Relaxed structures from a DFT study of interstitial Na at the I2 stacking fault on (0001) in ZnO (P63mc)

They can include metastable forms and reference structures, such as a clean host or a free molecule. Learned potentials proposed many of the starting structures, and made any amorphous part.

A guest at one site (NaO120Zn120, charge +1), relaxed in r2SCAN:
241
Lattice="9.7068 -5.6042 0 0 11.2085 0 -1.6178 -0.934 26.0828" pbc="T T T"
O 4.85 -2.79 1.955
O 8.093 -2.8 1.975
O 0.006 0.007 1.985
O 3.23 0.007 1.985
O 6.462 0.002 1.955
O 1.618 2.799 1.985
O 4.85 2.804 1.974
O 8.092 2.815 1.955
O 0.006 5.601 1.955
O 3.23 5.601 1.955
O 6.48 5.606 1.955
O 1.618 8.415 1.975
Zn 6.461 -3.734 2.557
Zn 1.618 -0.931 2.602
Zn 4.851 -0.929 2.587
Zn 8.086 -0.921 2.557
Zn 0 1.872 2.602
Zn 3.236 1.872 2.602
Zn 6.481 1.87 2.557
Zn 1.618 4.671 2.587
Zn 4.857 4.683 2.557
Zn 8.092 4.676 2.587
Zn -0.006 7.468 2.557
Zn 3.242 7.468 2.557
O 6.444 -3.732 4.541
O 8.075 -0.907 4.541
O 6.499 1.872 4.541
O 4.868 4.697 4.541
O -0.013 7.452 4.541
O 3.249 7.452 4.541
O 1.618 -0.945 4.604
O 4.841 -0.923 4.578
O -0.012 1.879 4.604
O 3.249 1.879 4.604
O 1.618 4.659 4.578
O 8.102 4.681 4.578
Zn 8.043 -2.772 5.105
Zn 4.9 2.832 5.105
Zn 1.618 8.356 5.105
Zn 4.839 -2.797 5.177
Zn 0.004 0.005 5.208
Zn 3.232 0.005 5.208
Zn 6.462 0.016 5.177
Zn 1.618 2.801 5.208
Zn 8.104 2.807 5.177
Zn -0.006 5.594 5.177
Zn 3.242 5.594 5.177
Zn 6.481 5.62 5.177
O 7.942 -2.714 7.098
O 5.001 2.89 7.098
O 1.618 8.239 7.098
O 4.799 -2.78 7.163
O 0.057 0.036 7.218
O 3.179 0.036 7.218
O 6.427 0.041 7.163
O 1.618 2.739 7.218
O 8.144 2.825 7.163
O -0.01 5.55 7.163
O 3.246 5.55 7.163
O 6.515 5.645 7.163
Zn 1.618 -1.187 7.666
Zn -0.221 1.999 7.666
Zn 3.457 1.999 7.666
Zn 6.399 -3.713 7.807
Zn 4.826 -0.915 7.801
Zn 8.035 -0.878 7.807
Zn 6.544 1.892 7.807
Zn 1.618 4.642 7.801
Zn 4.908 4.726 7.807
Zn 8.116 4.689 7.801
Zn -0.019 7.402 7.807
Zn 3.255 7.402 7.807
Na 1.618 0.937 8.686
O 1.618 -0.937 9.741
O -0.006 1.874 9.741
O 3.241 1.874 9.741
O 6.473 -3.733 9.775
O 4.873 -0.942 9.777
O 8.09 -0.931 9.775
O 6.47 1.871 9.775
O 1.618 4.695 9.777
O 4.853 4.673 9.775
O 8.07 4.662 9.776
O 0 7.477 9.775
O 3.236 7.477 9.775
Zn 4.856 -2.809 10.428
Zn 8.088 -2.798 10.424
Zn 6.481 0.006 10.428
Zn 4.854 2.806 10.424
Zn 8.087 2.795 10.428
Zn -0.007 5.615 10.428
Zn 3.243 5.614 10.428
Zn 6.461 5.611 10.428
Zn 1.618 8.408 10.424
Zn -0.068 -0.036 10.482
Zn 3.304 -0.036 10.482
Zn 1.618 2.884 10.482
O 4.852 -2.798 12.398
O 8.091 -2.799 12.394
O -0.001 0.003 12.419
O 3.237 0.003 12.42
O 6.471 0.005 12.398
O 1.618 2.808 12.42
O 4.852 2.805 12.394
O 8.09 2.806 12.398
O -0.001 5.607 12.398
O 3.236 5.607 12.398
O 6.472 5.609 12.398
O 1.618 8.412 12.394
Zn 6.471 -1.864 13.044
Zn 8.089 0.938 13.048
Zn 6.472 3.74 13.044
Zn 1.618 6.541 13.044
Zn 4.853 6.542 13.048
Zn 8.078 -4.66 13.059
Zn 3.236 -1.877 13.059
Zn 1.618 0.938 13.063
Zn 4.865 0.944 13.06
Zn -0.011 3.747 13.059
Zn 3.247 3.747 13.06
Zn 0 9.331 13.059
O 8.088 -4.665 15.024
O 3.235 -1.865 15.025
O 6.471 -1.863 15.015
O 1.618 0.938 15.027
O 4.854 0.939 15.025
O 8.089 0.938 15.018
O -0.001 3.741 15.025
O 3.237 3.741 15.025
O 6.471 3.741 15.015
O 1.618 6.542 15.015
O 4.853 6.543 15.018
O 0.001 9.343 15.024
Zn 6.468 -3.729 15.664
Zn 1.618 -0.931 15.668
Zn 4.855 -0.93 15.664
Zn 8.086 -0.928 15.664
Zn -0.001 1.873 15.668
Zn 3.237 1.873 15.668
Zn 6.474 1.875 15.664
Zn 1.618 4.676 15.664
Zn 4.857 4.676 15.664
Zn 8.088 4.674 15.663
Zn 0.001 7.473 15.664
Zn 3.235 7.473 15.664
O 6.47 -3.731 17.631
O 1.618 -0.93 17.634
O 4.854 -0.929 17.632
O 8.088 -0.929 17.632
O 0 1.873 17.634
O 3.236 1.873 17.635
O 6.472 1.873 17.632
O 1.618 4.675 17.632
O 4.854 4.675 17.632
O 8.088 4.675 17.631
O 0 7.476 17.631
O 3.235 7.476 17.632
Zn 8.088 -4.666 18.267
Zn 3.236 -1.864 18.269
Zn 6.471 -1.863 18.269
Zn 1.618 0.939 18.269
Zn 4.854 0.939 18.268
Zn 8.089 0.939 18.269
Zn 0 3.742 18.269
Zn 3.236 3.742 18.268
Zn 6.472 3.741 18.269
Zn 1.618 6.543 18.269
Zn 4.853 6.543 18.269
Zn -0.001 9.345 18.267
O 8.089 -4.665 20.239
O 3.236 -1.863 20.241
O 6.471 -1.863 20.241
O 1.618 0.939 20.24
O 4.854 0.939 20.241
O 8.09 0.939 20.241
O 0 3.741 20.241
O 3.236 3.741 20.241
O 6.472 3.742 20.241
O 1.618 6.543 20.241
O 4.854 6.544 20.241
O 0 9.346 20.239
Zn 6.473 -3.732 20.87
Zn 1.617 -0.929 20.869
Zn 4.853 -0.929 20.87
Zn 8.089 -0.929 20.87
Zn 0 1.872 20.869
Zn 3.235 1.873 20.869
Zn 6.472 1.873 20.87
Zn 1.618 4.675 20.87
Zn 4.854 4.676 20.87
Zn 8.091 4.676 20.87
Zn 0 7.479 20.87
Zn 3.236 7.478 20.87
O 6.474 -3.733 22.846
O 1.615 -0.928 22.845
O 4.853 -0.929 22.846
O 8.089 -0.929 22.846
O 0 1.87 22.845
O 3.233 1.872 22.846
O 6.471 1.873 22.846
O 1.618 4.675 22.846
O 4.854 4.675 22.846
O 8.092 4.677 22.845
O 0 7.48 22.846
O 3.236 7.477 22.846
Zn 8.091 -4.666 23.475
Zn 3.232 -1.861 23.465
Zn 6.471 -1.865 23.467
Zn 1.616 0.938 23.474
Zn 4.852 0.94 23.467
Zn 8.09 0.939 23.467
Zn 0 3.737 23.465
Zn 3.236 3.74 23.467
Zn 6.475 3.743 23.465
Zn 1.617 6.544 23.467
Zn 4.855 6.544 23.467
Zn 0 9.347 23.475
O 3.228 -1.859 25.445
O 6.47 -1.866 25.448
O 4.852 0.941 25.448
O 8.092 0.938 25.448
O 0 3.732 25.445
O 3.238 3.738 25.448
O 6.479 3.745 25.445
O 1.615 6.542 25.448
O 4.855 6.546 25.448
O 8.091 -4.667 25.456
O 1.616 0.937 25.455
O 0 9.347 25.456
Zn 3.234 -3.728 26.054
Zn 6.474 -3.733 26.07
Zn -1.615 -0.928 26.08
Zn 1.615 -0.928 26.08
Zn 4.849 -0.93 26.054
Zn 0 1.87 26.08
Zn 3.233 1.871 26.069
Zn 6.473 1.877 26.054
Zn -1.615 4.671 26.054
Zn 1.615 4.671 26.054
Zn 4.858 4.674 26.054
Zn 0 7.48 26.07

A guest at one site (NaO120Zn120, charge +1), relaxed in r2SCAN:
241
Lattice="9.7068 -5.6042 0 0 11.2085 0 -1.6178 -0.934 26.0828" pbc="T T T"
Zn 4.854 -2.803 -0.001
Zn 0.001 0.001 -0.001
Zn -0.001 5.605 -0.001
O 4.853 -2.801 1.974
O 8.091 -2.801 1.972
O 0 0.001 1.974
O 3.236 0 1.97
O 6.473 0 1.97
O 1.618 2.803 1.97
O 4.854 2.803 1.969
O 8.089 2.803 1.971
O 0 5.604 1.974
O 3.236 5.607 1.97
O 6.472 5.604 1.971
O 1.619 8.408 1.972
Zn 6.472 -3.736 2.59
Zn 1.618 -0.932 2.594
Zn 4.854 -0.932 2.592
Zn 8.089 -0.933 2.597
Zn 0.001 1.869 2.594
Zn 3.236 1.869 2.59
Zn 6.471 1.868 2.591
Zn 1.62 4.671 2.592
Zn 4.853 4.671 2.591
Zn 8.089 4.671 2.595
Zn 0 7.474 2.59
Zn 3.236 7.473 2.597
O 6.472 -3.735 4.568
O 1.617 -0.931 4.573
O 4.856 -0.931 4.572
O 8.091 -0.934 4.577
O 0.002 1.867 4.573
O 3.236 1.869 4.57
O 6.471 1.867 4.571
O 1.621 4.671 4.572
O 4.851 4.671 4.571
O 8.088 4.67 4.576
O 0.001 7.474 4.568
O 3.236 7.475 4.577
Zn 4.858 -2.799 5.185
Zn 8.09 -2.805 5.185
Zn -0.001 0 5.192
Zn 3.237 0.002 5.186
Zn 6.473 0.001 5.192
Zn 1.619 2.803 5.186
Zn 4.854 2.803 5.185
Zn 8.089 2.799 5.184
Zn 0.005 5.607 5.185
Zn 3.237 5.606 5.192
Zn 6.468 5.607 5.184
Zn 1.615 8.409 5.185
O 4.863 -2.795 7.168
O 8.091 -2.812 7.169
O -0.005 -0.003 7.179
O 3.236 0.002 7.17
O 6.478 -0.003 7.179
O 1.619 2.803 7.17
O 4.854 2.803 7.169
O 8.088 2.792 7.168
O 0.011 5.609 7.168
O 3.236 5.612 7.179
O 6.462 5.609 7.168
O 1.61 8.414 7.169
Zn 6.472 -3.736 7.792
Zn 1.621 -0.93 7.782
Zn 4.852 -0.93 7.782
Zn 8.106 -0.942 7.761
Zn 0.004 1.869 7.782
Zn 3.237 1.869 7.782
Zn 6.468 1.869 7.782
Zn 1.62 4.668 7.782
Zn 4.853 4.668 7.782
Zn 8.074 4.662 7.761
Zn 0.001 7.473 7.792
Zn 3.237 7.491 7.762
O 8.134 -0.959 9.746
O 8.047 4.646 9.746
O 3.237 7.523 9.747
O 6.472 -3.736 9.783
O 1.617 -0.918 9.773
O 4.857 -0.918 9.773
O 0.014 1.858 9.773
O 3.237 1.869 9.765
O 6.46 1.858 9.773
O 1.634 4.665 9.773
O 4.84 4.665 9.773
O 0.001 7.473 9.782
Zn -0.044 -0.026 10.308
Zn 6.518 -0.026 10.308
Zn 3.237 5.657 10.308
Zn 4.86 -2.784 10.389
Zn 8.103 -2.815 10.389
Zn 3.237 0.009 10.389
Zn 1.626 2.799 10.389
Zn 4.848 2.798 10.389
Zn 8.078 2.789 10.389
Zn 0.019 5.601 10.389
Zn 6.455 5.601 10.389
Zn 1.614 8.424 10.389
O -0.161 -0.094 12.31
O 6.635 -0.094 12.31
O 3.237 5.792 12.311
O 8.138 -2.842 12.38
O 4.866 -2.741 12.38
O 3.237 0.055 12.4
O 1.667 2.774 12.4
O 4.807 2.774 12.4
O 8.043 2.762 12.38
O 0.06 5.583 12.38
O 6.414 5.583 12.38
O 1.608 8.468 12.38
Zn 1.371 0.791 12.887
Zn 5.103 0.791 12.887
Zn 3.237 4.023 12.887
Zn 8.007 -4.691 13.029
Zn 6.533 -1.93 13.029
Zn 3.237 -1.832 13.021
Zn 8.174 0.913 13.029
Zn 0.033 3.718 13.021
Zn 6.441 3.718 13.021
Zn 1.596 6.621 13.029
Zn 4.878 6.621 13.029
Zn -0.059 9.279 13.029
Na 3.237 1.868 13.686
O 8.092 -4.674 15
O 3.237 -1.859 14.999
O 6.475 -1.865 15
O 8.089 0.93 15
O 1.658 0.956 14.963
O 4.816 0.956 14.963
O 0.01 3.731 14.999
O 3.237 3.691 14.964
O 6.464 3.731 14.999
O 1.623 6.538 15
O 4.851 6.538 15
O -0.001 9.344 15
Zn 1.618 -0.921 15.632
Zn 4.857 -0.921 15.632
Zn 8.101 -0.941 15.646
Zn 0.013 1.86 15.632
Zn 6.462 1.86 15.632
Zn 1.632 4.664 15.632
Zn 4.842 4.664 15.632
Zn 8.08 4.664 15.646
Zn 3.237 7.484 15.646
Zn 6.473 -3.737 15.651
Zn 0.002 7.472 15.651
Zn 3.237 1.868 15.969
O 6.473 -3.737 17.613
O 1.619 -0.925 17.605
O 4.855 -0.925 17.605
O 8.094 -0.937 17.613
O 0.01 1.862 17.605
O 6.464 1.862 17.605
O 1.628 4.665 17.605
O 4.846 4.665 17.605
O 8.087 4.668 17.613
O 0.001 7.472 17.613
O 3.237 7.476 17.613
O 3.237 1.868 17.828
Zn 8.09 -4.671 18.253
Zn 3.237 -1.864 18.254
Zn 6.473 -1.869 18.253
Zn 1.566 0.903 18.335
Zn 4.908 0.903 18.335
Zn 8.091 0.933 18.253
Zn 0.005 3.733 18.254
Zn 6.469 3.733 18.255
Zn 3.237 3.797 18.335
Zn 1.619 6.539 18.253
Zn 4.855 6.539 18.253
Zn 0.001 9.339 18.253
O 8.091 -4.669 20.221
O 3.237 -1.868 20.223
O 6.471 -1.868 20.221
O 8.089 0.936 20.221
O 0.002 3.736 20.223
O 6.472 3.736 20.223
O 1.618 6.537 20.221
O 4.856 6.536 20.221
O 0.003 9.34 20.221
O 1.607 0.927 20.281
O 4.867 0.927 20.281
O 3.237 3.75 20.281
Zn 6.473 -3.736 20.864
Zn 1.619 -0.951 20.889
Zn 4.855 -0.951 20.889
Zn 8.088 -0.933 20.863
Zn -0.013 1.876 20.889
Zn 3.237 1.868 20.884
Zn 6.487 1.876 20.889
Zn 1.604 4.679 20.889
Zn 4.87 4.679 20.889
Zn 8.093 4.671 20.863
Zn 0.001 7.472 20.864
Zn 3.237 7.469 20.863
O 6.472 -3.736 22.833
O 8.09 -0.934 22.833
O 8.09 4.671 22.833
O 0.001 7.472 22.833
O 3.237 7.472 22.833
O 1.618 -0.94 22.853
O 4.855 -0.94 22.853
O -0.004 1.871 22.853
O 3.237 1.868 22.854
O 6.477 1.871 22.853
O 1.614 4.673 22.853
O 4.859 4.674 22.853
Zn 8.085 -4.673 23.478
Zn 3.237 -1.873 23.485
Zn 6.477 -1.871 23.478
Zn 1.617 0.933 23.478
Zn 4.856 0.933 23.478
Zn 8.095 0.931 23.479
Zn -0.004 3.739 23.485
Zn 3.236 3.738 23.478
Zn 6.477 3.739 23.484
Zn 1.619 6.544 23.478
Zn 4.854 6.544 23.479
Zn -0.004 9.338 23.478
O 8.088 -4.671 25.449
O 6.474 -1.869 25.448
O 8.092 0.934 25.45
O 1.619 6.541 25.448
O 4.854 6.541 25.45
O -0.001 9.34 25.449
O 3.236 -1.869 25.454
O 1.617 0.934 25.451
O 4.855 0.934 25.451
O -0.001 3.738 25.454
O 3.236 3.738 25.451
O 6.473 3.738 25.454
Zn 6.472 -3.735 26.08
Zn 1.617 -0.934 26.077
Zn 4.856 -0.934 26.077
Zn 0 1.868 26.077
Zn 3.236 1.869 26.075
Zn 6.472 1.868 26.077
Zn 1.619 4.673 26.077
Zn 4.854 4.672 26.077
Zn 0.001 7.473 26.08

A guest at one site (NaO120Zn120, charge +1), relaxed in r2SCAN:
241
Lattice="9.7068 -5.6042 0 0 11.2085 0 -1.6178 -0.934 26.0828" pbc="T T T"
Zn 4.854 -2.802 0.001
Zn 8.088 -2.8 0
Zn 0 0 0.001
Zn 3.237 0.001 0.002
Zn 6.472 0.001 0.001
Zn 1.619 2.804 0.002
Zn 4.855 2.804 0
Zn 8.09 2.802 0.002
Zn 0 5.605 0.001
Zn 3.236 5.605 0.001
Zn 6.471 5.605 0.002
Zn 1.618 8.405 0
O 4.854 -2.802 1.972
O 8.088 -2.801 1.972
O 0 0 1.972
O 3.237 0.001 1.973
O 6.472 0.001 1.972
O 1.619 2.803 1.973
O 4.854 2.803 1.972
O 8.089 2.802 1.973
O 0 5.605 1.972
O 3.236 5.605 1.972
O 6.471 5.605 1.973
O 1.618 8.406 1.972
Zn 6.471 -3.735 2.603
Zn 1.618 -0.934 2.599
Zn 4.855 -0.934 2.602
Zn 8.09 -0.933 2.602
Zn 0 1.869 2.599
Zn 3.237 1.869 2.602
Zn 6.471 1.869 2.602
Zn 1.618 4.672 2.602
Zn 4.853 4.67 2.602
Zn 8.089 4.671 2.6
Zn 0.001 7.473 2.603
Zn 3.236 7.473 2.602
O 6.471 -3.735 4.579
O 1.618 -0.933 4.575
O 4.855 -0.934 4.578
O 8.09 -0.932 4.578
O 0.001 1.869 4.575
O 3.237 1.869 4.578
O 6.471 1.868 4.578
O 1.618 4.672 4.578
O 4.853 4.67 4.578
O 8.09 4.671 4.575
O 0.001 7.472 4.579
O 3.237 7.473 4.578
Zn 4.854 -2.801 5.203
Zn 8.091 -2.801 5.198
Zn 0.001 0.001 5.198
Zn 3.236 0 5.197
Zn 6.472 0.001 5.202
Zn 1.618 2.803 5.197
Zn 4.854 2.803 5.203
Zn 8.089 2.803 5.198
Zn 0.001 5.604 5.203
Zn 3.236 5.605 5.202
Zn 6.472 5.604 5.198
Zn 1.62 8.408 5.198
O 4.853 -2.801 7.184
O 8.092 -2.8 7.177
O 0 0.001 7.177
O 3.236 -0.002 7.177
O 6.472 0.001 7.182
O 1.616 2.804 7.177
O 4.854 2.803 7.184
O 8.087 2.804 7.177
O 0 5.604 7.184
O 3.236 5.605 7.182
O 6.471 5.602 7.177
O 1.621 8.408 7.177
Zn 6.475 -3.738 7.787
Zn 1.618 -0.933 7.795
Zn 4.853 -0.932 7.799
Zn 8.088 -0.935 7.799
Zn 0.001 1.868 7.795
Zn 3.232 1.867 7.787
Zn 6.473 1.868 7.799
Zn 1.62 4.669 7.799
Zn 4.854 4.673 7.799
Zn 8.09 4.671 7.795
Zn 0 7.477 7.787
Zn 3.234 7.472 7.799
O 6.481 -3.741 9.77
O 1.617 -0.932 9.779
O 4.853 -0.93 9.785
O 8.088 -0.936 9.785
O 0 1.867 9.779
O 3.227 1.863 9.77
O 6.475 1.868 9.785
O 1.62 4.668 9.785
O 4.855 4.674 9.785
O 8.091 4.672 9.779
O 0 7.483 9.77
O 3.233 7.473 9.785
Zn 4.864 -2.807 10.372
Zn 8.091 -2.807 10.394
Zn 0 0.001 10.397
Zn 3.231 0.002 10.394
Zn 6.472 0.001 10.404
Zn 1.617 2.798 10.394
Zn 4.843 2.797 10.372
Zn 8.093 2.806 10.394
Zn 0 5.617 10.372
Zn 3.236 5.605 10.404
Zn 6.477 5.607 10.394
Zn 1.614 8.411 10.394
O 4.893 -2.824 12.361
O 8.102 -2.811 12.392
O 0 0.001 12.389
O 3.221 -0.006 12.392
O 6.471 0 12.399
O 1.605 2.793 12.392
O 4.815 2.78 12.361
O 8.091 2.819 12.392
O 0 5.65 12.361
O 3.236 5.605 12.399
O 6.486 5.598 12.392
O 1.616 8.423 12.392
Zn 3.278 -1.892 12.929
Zn 6.429 3.712 12.929
Zn 0 3.785 12.929
Zn 8.098 -4.675 13.019
Zn 6.487 -1.872 13.005
Zn 1.609 0.929 13.019
Zn 4.842 0.923 13.005
Zn 8.085 0.95 13.005
Zn 3.22 3.732 13.005
Zn 4.865 6.527 13.005
Zn 1.622 6.554 13.005
Zn 0 9.351 13.019
O 3.382 -1.952 14.927
O 6.325 3.652 14.926
O 0 3.906 14.927
O 8.147 -4.703 15.039
O 6.524 -1.889 14.996
O 1.56 0.901 15.039
O 4.809 0.9 14.996
O 8.081 0.991 14.996
O 3.183 3.716 14.996
O 4.898 6.504 14.996
O 1.626 6.595 14.996
O 0 9.408 15.039
Zn 1.84 -1.062 15.498
Zn 0 2.125 15.498
Zn 7.867 4.542 15.498
Zn 6.502 -3.753 15.632
Zn 4.926 -0.953 15.638
Zn 8.07 -0.861 15.638
Zn 6.418 1.816 15.638
Zn 3.205 1.851 15.632
Zn 1.637 4.744 15.638
Zn 4.781 4.651 15.638
Zn 3.289 7.42 15.638
Zn 0 7.509 15.632
Na 0 0.001 16.51
O 6.454 -3.725 17.607
O 1.622 -0.936 17.569
O 4.852 -0.932 17.605
O 8.089 -0.935 17.605
O 0 1.874 17.569
O 3.253 1.879 17.607
O 6.473 1.87 17.605
O 1.618 4.669 17.605
O 4.855 4.672 17.605
O 8.085 4.668 17.569
O 0 7.453 17.607
O 3.234 7.474 17.605
Zn 8.023 -4.631 18.311
Zn 3.236 -1.868 18.251
Zn 6.468 -1.858 18.256
Zn 4.863 0.933 18.256
Zn 8.083 0.927 18.256
Zn 1.684 0.973 18.311
Zn 0 3.737 18.251
Zn 3.239 3.746 18.256
Zn 6.471 3.737 18.251
Zn 1.624 6.532 18.256
Zn 4.844 6.538 18.256
Zn 0 9.265 18.311
O 8.088 -4.668 20.244
O 3.233 -1.865 20.216
O 6.472 -1.868 20.222
O 1.62 0.936 20.244
O 4.853 0.935 20.222
O 8.09 0.936 20.222
O 0 3.734 20.216
O 3.236 3.736 20.222
O 6.474 3.739 20.217
O 1.618 6.54 20.222
O 4.855 6.539 20.222
O 0 9.34 20.244
Zn 6.458 -3.727 20.884
Zn 1.626 -0.937 20.885
Zn 4.853 -0.933 20.867
Zn 8.09 -0.933 20.867
Zn 0 1.878 20.885
Zn 3.249 1.877 20.884
Zn 6.472 1.87 20.867
Zn 1.618 4.671 20.867
Zn 4.854 4.671 20.867
Zn 8.082 4.667 20.885
Zn 0 7.458 20.884
Zn 3.236 7.474 20.867
O 6.471 -3.735 22.843
O 1.619 -0.933 22.844
O 4.853 -0.933 22.833
O 8.09 -0.933 22.833
O 0 1.87 22.844
O 3.237 1.87 22.844
O 6.471 1.87 22.833
O 1.618 4.671 22.833
O 4.854 4.671 22.833
O 8.089 4.671 22.844
O 0 7.472 22.844
O 3.236 7.474 22.833
Zn 8.088 -4.668 23.485
Zn 3.239 -1.869 23.481
Zn 6.472 -1.864 23.479
Zn 1.619 0.936 23.485
Zn 4.856 0.933 23.479
Zn 8.086 0.934 23.479
Zn 0 3.741 23.481
Zn 3.236 3.74 23.479
Zn 6.468 3.735 23.481
Zn 1.621 6.538 23.479
Zn 4.851 6.537 23.479
Zn 0.001 9.34 23.485
O 3.237 -1.868 25.448
O 6.472 -1.866 25.447
O 4.855 0.934 25.447
O 8.089 0.934 25.447
O 0.001 3.738 25.448
O 3.236 3.738 25.447
O 6.471 3.736 25.448
O 1.619 6.539 25.447
O 4.853 6.539 25.447
O 8.089 -4.669 25.451
O 1.619 0.935 25.451
O 0.001 9.341 25.451
